Relaxed crystal structures

CdFeCl4 (P-42c), relaxed in r2SCAN+U:
{"group": "P-42c", "cell": {"a": 5.529, "c": 11.344}, "sites": [["Cd", "2e", 0, 0, 0], ["Fe", "2b", 0.5, 0, 0.25], ["Cl", "8n", 0.2472, 0.2693, 0.628]]}

Rb2FeCl4 (I4/mmm), relaxed in r2SCAN+U:
{"group": "I4/mmm", "cell": {"a": 5.044, "c": 15.948}, "sites": [["Rb", "4e", 0, 0, 0.3607], ["Fe", "2a", 0, 0, 0], ["Cl", "4c", 0, 0.5, 0], ["Cl", "4e", 0, 0, 0.154]]}

CdFe2OCl6 (R-3), relaxed in r2SCAN+U:
{"group": "R-3", "cell": {"a": 6.405, "c": 24.139}, "sites": [["Cd", "3a", 0, 0, 0], ["O", "3b", 0, 0, 0.5], ["Fe", "6c", 0, 0, 0.4271], ["Cl", "18f", 0.3342, 0.333, 0.0642]]}

CdFeOCl3 (Cmcm), relaxed in r2SCAN+U:
{"group": "Cmcm", "cell": {"a": 3.627, "b": 13.013, "c": 10.388}, "sites": [["Cd", "4a", 0, 0, 0], ["Fe", "4c", 0, 0.7413, 0.25], ["O", "4c", 0, 0.2345, 0.25], ["Cl", "4c", 0, 0.9323, 0.25], ["Cl", "8f", 0, 0.636, 0.0446]]}

Cd2FeOCl5 (C2/m), relaxed in r2SCAN+U:
{"group": "C2/m", "cell": {"a": 6.453, "b": 18.79, "c": 7.973, "beta": 97.64}, "sites": [["Cd", "4g", 0, 0.1942, 0], ["Cd", "4g", 0, 0.4064, 0], ["Fe", "4i", 0.2335, 0, 0.4028], ["O", "2c", 0, 0, 0.5], ["O", "2d", 0, 0.5, 0.5], ["Cl", "4i", 0.7325, 0, 0.1522], ["Cl", "8j", 0.2205, 0.1037, 0.2272], ["Cl", "8j", 0.7034, 0.1978, 0.178]]}

Cd2FeOCl5 (P2/m), relaxed in r2SCAN+U:
{"group": "P2/m", "cell": {"a": 6.449, "b": 3.844, "c": 19.958, "beta": 94.61}, "sites": [["O", "1a", 0, 0, 0], ["O", "1d", 0.5, 0, 0], ["Fe", "2m", 0.7597, 0, 0.039], ["Cl", "2n", 0.777, 0.5, 0.1081], ["Cl", "2n", 0.4442, 0.5, 0.2703], ["Cl", "2m", 0.9449, 0, 0.2703], ["Cd", "2n", 0.7979, 0.5, 0.3441], ["Cd", "2m", 0.2982, 0, 0.3444], ["Cl", "2n", 0.1512, 0.5, 0.4182], ["Cl", "2m", 0.6517, 0, 0.4181]]}

CdFeOCl3 (P2/m), relaxed in r2SCAN+U:
{"group": "P2/m", "cell": {"a": 6.349, "b": 3.817, "c": 14.369, "beta": 104.97}, "sites": [["O", "1a", 0, 0, 0], ["O", "1d", 0.5, 0, 0], ["Fe", "2m", 0.7843, 0, 0.0587], ["Cl", "2n", 0.8428, 0.5, 0.1585], ["Cl", "2n", 0.6008, 0.5, 0.3923], ["Cl", "2m", 0.1011, 0, 0.3925], ["Cd", "1f", 0, 0.5, 0.5], ["Cd", "1g", 0.5, 0, 0.5]]}

RbFeCl3 (C2/c), relaxed in r2SCAN+U:
{"group": "C2/c", "cell": {"a": 7.062, "b": 12.352, "c": 6.037, "beta": 92.09}, "sites": [["Rb", "4e", 0, 0.3307, 0.25], ["Fe", "4a", 0, 0, 0], ["Cl", "4e", 0, 0.8379, 0.25], ["Cl", "8f", 0.2425, 0.0796, 0.2726]]}
